Relaxed structures: In0.6875Ga0.3125As/In0.25Al0.75As0.5625Sb0.4375 on In0.75Al0.25As(001)

Each layer is strained to the substrate's lattice, and an alloy is one quasirandom cell.

A superlattice of the two layers (Al17As39Ga6In25Sb9), relaxed in r2SCAN:
96
Lattice="8.4584 0 0 0 8.4584 0 0 0 35.6569" pbc="T T T"
Ga 4.248 8.448 0.604
In 8.456 0.047 0.692
In 4.269 4.23 0.658
In 8.422 4.171 0.73
As 2.254 0.01 2.098
As 6.218 8.456 2.118
As 2.136 4.206 2.173
As 6.323 4.213 2.246
In 2.182 2.104 3.721
In 6.281 2.087 3.743
In 2.163 6.343 3.68
In 6.303 6.358 3.699
As 0.007 2.096 5.204
As 8.457 6.357 5.168
As 4.24 6.245 5.299
As 4.225 2.21 5.37
In 8.439 4.246 6.735
In 8.437 8.438 6.736
Ga 4.246 4.258 6.772
In 4.246 8.431 6.754
As 2.215 4.327 8.181
As 2.11 8.359 8.229
As 6.344 -0.001 8.311
As 6.242 4.231 8.262
In 2.148 2.112 9.624
Ga 6.304 2.107 9.639
Ga 2.151 6.351 9.616
Ga 6.311 6.351 9.63
As 0.006 6.341 10.9
As 8.361 2.119 10.988
As 4.228 6.444 11.028
As 4.32 2.009 11.109
In 4.234 4.246 12.49
In 8.452 4.257 12.474
Ga 4.254 8.438 12.536
In 8.443 8.434 12.504
As 2.108 4.235 14.002
As 6.349 4.246 13.99
As 6.256 8.441 14.002
As 2.209 8.455 13.967
In 2.121 2.122 15.54
In 6.344 2.146 15.522
In 6.323 6.314 15.545
In 2.14 6.339 15.557
As 4.242 2.249 17.086
As 8.451 2.206 17.097
As 4.248 6.243 17.127
As 8.443 6.253 17.075
In 4.318 0.036 18.487
Al 8.445 4.246 18.517
In 8.362 8.448 18.52
Al 4.245 4.229 18.554
As 6.357 4.214 19.925
As 2.105 4.3 19.88
Sb 2.128 8.382 20.124
As 6.323 0.019 20.152
Al 6.284 6.29 21.338
Al 6.348 2.17 21.408
Al 2.198 6.164 21.492
In 2.083 2.266 21.564
As 4.297 6.202 22.8
As 4.374 2.232 22.868
Sb 8.412 6.32 22.933
As 8.286 2.144 22.96
Al 4.37 4.227 24.281
In 4.318 8.438 24.267
Al 8.323 0.119 24.39
Al 8.308 4.121 24.405
Sb 2.145 4.189 25.752
As 6.301 4.206 25.803
As 6.389 0.037 25.919
Sb 2.049 0.054 25.898
Al 6.355 6.301 27.134
Al 6.265 2.18 27.259
Al 2.093 6.299 27.33
Al 2.237 2.18 27.458
Sb 8.418 2.247 28.834
As 4.311 2.259 28.78
Sb 4.295 6.244 28.761
Sb 8.381 6.199 28.811
In 4.363 0.109 30.265
Al 4.284 4.145 30.386
In 8.301 8.443 30.403
Al 8.415 4.232 30.57
As 2.184 4.269 31.773
As 6.277 4.189 31.921
Sb 2.153 8.385 31.877
As 6.279 0.028 32.042
Al 2.284 6.207 33.306
Al 6.205 6.325 33.269
Al 6.307 2.119 33.379
In 2.13 2.199 33.423
Sb 0.007 6.308 34.649
As 8.337 2.136 34.776
As 4.253 6.393 34.787
As 4.333 2.04 34.863
